Relaxed surfaces of KNa3Ta4Si8O28 (P1)

Miller indices refer to the conventional cell with roughly a = 7.6 Å, b = 8.1 Å, c = 9.9 Å, alpha = 90.0°, beta = 111.8°, gamma = 90.0°. A slab's termination, or an adsorbate's site, needn't be the most stable one. Unless it was free, the lattice is the bulk crystal's, which may come from another functional.

A (100) slab (2 K, 6 Na, 56 O, 16 Si and 8 Ta atoms), relaxed in r2SCAN with the first 36 atoms held:
88
Lattice="8.0229 0 0 0.0027 9.8443 0 0 0 29.5448" pbc="T T F"
O 6.91 2.345 12.049
O 5.211 7.16 12.075
O 1.126 0.394 12.494
O 2.936 5.316 12.519
O 2.327 2.728 12.592
O 1.68 7.611 12.555
Ta 3.948 3.769 13.07
Ta 0.123 8.687 13.065
Na 0.238 4.128 13.2
K 3.857 9.234 13.259
O 6.569 0.04 13.412
O 5.577 4.893 13.423
Si 6.433 1.647 13.457
Si 5.701 6.502 13.49
O 4.889 2.102 13.706
O 7.224 7.021 13.736
O 7.384 2.318 14.578
O 4.758 7.135 14.64
O 3.374 3.992 14.92
O 0.738 8.906 14.904
O 0.883 4.17 15.797
O 3.2 9.085 15.833
Si 2.417 4.65 16.048
Si 1.668 9.579 16.044
O 1.54 1.343 16.077
O 2.532 6.256 16.121
Na 7.84 7.1 16.322
Na 4.331 2.226 16.355
Ta 7.971 2.51 16.428
Ta 4.137 7.422 16.46
O 6.378 3.581 16.91
O 5.748 8.478 16.936
O 6.927 0.973 16.965
O 5.115 5.88 17.088
O 2.911 3.934 17.444
O 1.135 8.915 17.45
O 0.462 1.595 7.79
O 3.541 6.54 7.779
O 3.045 1.89 8.666
Si 1.418 2.352 8.73
O 0.964 6.818 8.716
O 1.297 4.02 8.792
Si 2.596 7.268 8.753
O 2.715 8.934 8.838
Na 7.562 0.054 9.04
Na 4.53 5.014 8.991
Ta 3.949 0.413 9.473
Ta 0.079 5.32 9.5
O 5.629 1.467 9.773
O 6.826 3.839 9.812
O 6.438 6.401 9.762
O 5.179 8.748 9.897
O 1.077 1.936 10.331
O 2.939 6.784 10.333
Si 6.031 2.748 10.692
Si 6.027 7.65 10.72
O 3.261 0.722 11.156
O 0.756 5.518 11.225
O 4.668 3.446 11.259
O 7.386 8.37 11.268
Si 1.881 1.515 11.642
Si 2.13 6.376 11.647
Si 6.15 9.737 17.833
Si 5.951 4.788 17.876
O 4.75 0.723 18.242
O 0.691 2.81 18.246
O 3.378 7.788 18.242
O 7.341 5.64 18.257
Si 2.047 3.539 18.804
Si 2.016 8.48 18.794
O 5.189 4.345 19.204
O 6.947 9.369 19.168
O 2.876 2.467 19.69
O 1.63 4.825 19.702
O 1.175 7.412 19.663
O 2.428 9.748 19.73
Ta 4.114 0.965 19.973
Ta 8.002 5.884 19.975
Na 0.459 1.281 20.462
O 5.421 2.202 20.627
O 6.71 7.182 20.643
Si 6.614 8.851 20.735
Si 5.544 3.871 20.773
O 7.161 4.376 20.799
O 4.972 9.289 20.795
K 3.768 6.689 21.092
O 7.563 9.563 21.72
O 4.639 4.511 21.839

A (001) slab (2 K, 6 Na, 56 O, 16 Si and 8 Ta atoms), relaxed in r2SCAN with the first 44 atoms held:
88
Lattice="7.6642 0 0 0.0217 8.0228 0 0 0 33.038" pbc="T T F"
Si 6.373 5.684 12.305
O 4.813 5.198 12.394
Si 3.403 6.016 12.37
O 6.414 7.206 12.878
O 5.083 1.666 12.991
O 1.236 2.508 13.046
O 2.28 5.088 13.053
O 3.584 7.371 13.248
O 7.206 4.738 13.317
Na 1.126 7.816 13.905
Ta 5.157 0.109 14.18
Ta 1.126 4.113 14.255
K 5.145 3.843 14.759
O 6.787 0.72 15.061
O 2.639 3.334 15.251
O 4.057 1.118 15.411
O 1.183 5.724 15.412
O 5.055 6.559 15.42
O 7.591 3.18 15.57
O 1.487 1.11 16.008
Si 7.601 1.647 16.107
Si 2.873 1.97 16.095
Si 4.505 6.424 16.931
Si 1.55 6.043 16.953
O 2.939 6.904 17.061
O 4.564 4.879 17.445
O 7.039 1.523 17.614
O 3.291 2.321 17.616
O 0.351 6.908 17.598
O 1.751 4.683 17.826
O 5.302 7.372 17.968
Na 6.979 4.315 18.538
Ta 3.355 3.941 18.761
Ta 6.952 7.955 18.828
Na 3.334 0.231 19.142
O 4.991 3.363 19.649
O 0.889 0.678 19.736
O 3.274 5.57 19.936
O 2.27 2.932 19.995
O 7.001 6.362 20.001
O 5.734 0.871 20.138
O 7.358 2.894 20.526
Si 1.082 2.035 20.615
Si 5.795 2.404 20.677
O 6.584 2.115 8.338
O 7.538 4.973 8.416
O 3.361 6.825 8.378
O 2.382 1.609 8.458
Na 2.288 3.82 8.526
O 4.797 4.521 9.097
O 0.726 7.366 9.237
Si 7.284 6.254 9.349
O 5.785 6.909 9.267
Ta 6.607 3.497 9.377
Si 4.377 6.05 9.354
Ta 2.492 0.215 9.493
Na 6.783 0.716 10.341
O 0.683 3.183 10.379
O 4.151 0.736 10.546
O 3.334 6.235 10.729
O 5.761 2.79 10.937
O 7.11 5.58 10.869
O 1.514 0.813 11.15
O 3.142 2.937 11.401
Si 4.475 2.01 11.497
Si 1.586 2.405 11.478
O 1.326 5.123 21.531
Si 2.88 5.652 21.498
Si 7.654 6.039 21.485
O 2.949 7.243 21.837
O 5.078 2.521 22.125
O 6.387 5.263 22.083
O 1.09 1.811 22.253
O 0.325 7.308 22.441
O 3.789 4.885 22.597
Na 5.327 7.335 22.605
Ta 1.969 7.863 23.481
Si 4.872 1.803 23.625
Si 0.076 2.013 23.628
Ta 5.487 4.563 23.611
O 3.735 0.722 23.707
O 6.353 1.115 23.712
O 7.29 3.524 23.905
O 1.111 1.269 24.614
O 4.634 3.055 24.599
O 2.095 6.525 24.581
O 5.502 5.927 24.682
K 2.136 4.069 25.163

A (10-1) slab (2 K, 6 Na, 56 O, 16 Si and 8 Ta atoms), relaxed in r2SCAN with the first 36 atoms held:
88
Lattice="8.0229 0 0 0.0235 10.0011 0 0 0 29.5791" pbc="T T F"
O 4.685 7.551 12.065
Si 6.045 6.67 12.23
O 5.724 5.113 12.517
O 5.553 0.094 12.606
O 1.111 5.785 12.566
Ta 4.114 4.032 12.936
Na 0.238 9.398 12.994
Na 7.817 3.708 13.068
Ta 3.948 9.054 13.158
O 2.508 2.972 13.528
O 6.91 7.328 13.456
O 2.327 7.983 13.565
Si 1.975 6.423 13.798
O 3.339 5.555 13.921
O 3.35 0.527 14.298
O 5.092 3.397 14.474
Si 2.393 1.792 14.621
O 0.86 1.277 14.786
O 4.889 8.338 14.793
Si 6.433 7.841 14.942
O 1.126 6.276 15.159
O 7.384 9.11 15.251
O 7.378 4.099 15.583
Si 6.022 3.224 15.775
O 6.354 1.657 15.987
O 2.888 2.285 16.111
O 6.569 6.681 16.055
Ta 7.948 0.562 16.412
K 3.854 6.115 16.411
Na 4.308 0.311 16.563
Ta 0.12 5.594 16.664
O 1.54 9.494 16.997
O 5.208 3.816 17.057
O 1.677 4.475 17.072
Si 2.032 2.927 17.348
O 0.675 2.046 17.528
O 1.469 3.619 8.173
O 7.154 1.676 8.301
O 7.533 6.563 8.379
K 4.064 3.456 8.805
O 4.913 5.933 8.986
O 7.07 9.118 8.987
O 2.005 8.864 9.059
Si 6.599 0.607 9.345
Ta 0.358 2.909 9.3
O 6.861 4.186 9.341
Si 6.421 5.735 9.278
Ta 0.418 7.799 9.49
Na 3.812 7.563 9.771
O 5.022 0.65 9.875
O 1.563 1.374 9.922
O 1.624 6.377 10.101
Si 1.892 9.889 10.391
O 6.882 6.669 10.762
O 7.059 1.315 10.85
O 0.804 3.849 10.977
O 0.65 8.99 11.04
Si 1.696 5.169 11.167
O 3.225 4.699 11.342
Si 5.493 1.176 11.406
O 3.055 9.746 11.531
O 4.809 2.548 11.833
O 0.791 7.064 17.782
O 7.053 9.826 18.02
Si 1.478 8.431 18.213
O 7.285 4.899 18.269
Si 5.766 4.406 18.461
O 4.644 0.595 18.552
O 4.883 5.713 18.716
O 2.895 2.936 18.809
O 3.042 8.248 18.761
Si 5.911 9.676 19.18
O 5.683 3.216 19.54
O 5.563 8.205 19.656
O 1.048 9.054 19.722
Na 0.22 1.543 19.999
Ta 4.476 1.787 20.097
Si 2.435 3.841 20.308
O 2.869 5.39 20.302
Ta 4.4 6.668 20.348
Si 2.633 8.993 20.255
O 6.049 0.696 20.511
O 3.069 0.484 20.607
O 0.932 3.542 20.587
Na 7.632 5.261 20.88
O 3.546 3.009 21.207
O 3.19 7.935 21.31
O 5.54 5.973 21.472

A (110) slab (2 K, 6 Na, 56 O, 16 Si and 8 Ta atoms), relaxed in r2SCAN with the first 32 atoms held:
88
Lattice="9.8443 0 0 -2.8276 10.7135 0 0 0 26.7039" pbc="T T F"
O 0.042 1.304 11.338
Si 1.649 1.436 11.281
O 3.935 6.719 11.916
O 7.023 1.032 12.014
Na 2.228 4.934 12.048
Ta 7.423 5.149 11.996
Ta 5.862 10.612 12.126
Si 3.504 8.239 12.337
Si -1.358 8.282 12.297
Na 1.302 10.614 12.303
O -2.431 9.481 12.368
O 2.32 1.472 12.75
O 7.79 6.91 12.807
O 4.786 9.109 12.78
O 5.882 4.836 13.115
O -0.097 8.649 13.239
O 8.48 4.263 13.422
O 2.491 8.147 13.589
O 3.583 3.774 13.822
O 0.669 5.984 13.792
O 8.909 0.662 13.908
O 0.975 3.4 14.23
Si -0.067 4.628 14.313
Si 4.834 4.666 14.324
Na 7.102 2.291 14.355
Ta 2.512 2.263 14.523
O 4.173 1.145 14.672
Ta 0.945 7.757 14.673
O 4.336 6.153 14.769
K 6.409 7.952 14.753
O 1.346 0.841 15.319
Si 9.582 0.725 15.378
K 0.096 1.885 6.886
O 1.758 0.155 7.649
O 8.715 0.011 7.748
Na -2.368 9.002 7.948
O 3.7 1.83 8.364
O -1.339 7.06 8.412
O 3.611 9.611 8.459
Si 2.939 0.289 8.626
O 1.101 9.752 8.817
Si 4.836 10.613 8.886
O 6.944 1.352 9.352
O 3.936 7.188 9.382
Ta 2.408 8.44 9.355
O 1.117 7.024 9.534
Si -0.582 6.905 9.758
Ta 3.714 2.88 9.903
O 4.077 4.703 10.029
O 2.609 0.601 10.276
O 5.452 10.065 10.324
Si 4.634 6.234 10.469
O 2.019 2.985 10.699
O 6.185 6.102 10.703
Si 6.646 1.995 10.797
O -0.937 5.619 10.763
O -0.826 8.202 10.782
O 4.962 2.072 10.976
O 7.153 3.485 10.992
O 2.644 8.981 11.148
O 5.661 3.907 15.514
O 6.219 0.101 15.706
O -0.561 4.712 15.85
O 1.181 9.398 15.774
Si 4.545 0.198 15.9
O -0.565 7.291 15.871
O 2.153 6.882 16.063
O 6.401 9.97 16.096
Si 3.73 6.707 16.226
O 8.594 1.6 16.345
O 2.917 2.819 16.301
O 4.27 8.245 16.677
Ta 4.672 10.081 16.808
Si -0.944 5.96 16.851
O 7.244 5.863 17.052
O 4.212 0.821 17.339
Ta 5.901 4.436 17.307
O 4.417 5.761 17.317
O 7.235 3.168 17.735
Si 3.448 2.272 17.794
Na 0.723 8.044 17.876
Si 8.275 1.961 18.017
O 4.716 3.276 18.167
O -0.122 6.012 18.184
O 7.462 0.442 18.303
O 2.394 2.225 18.905
O -0.468 2.205 19.032
Na 0.895 3.882 19
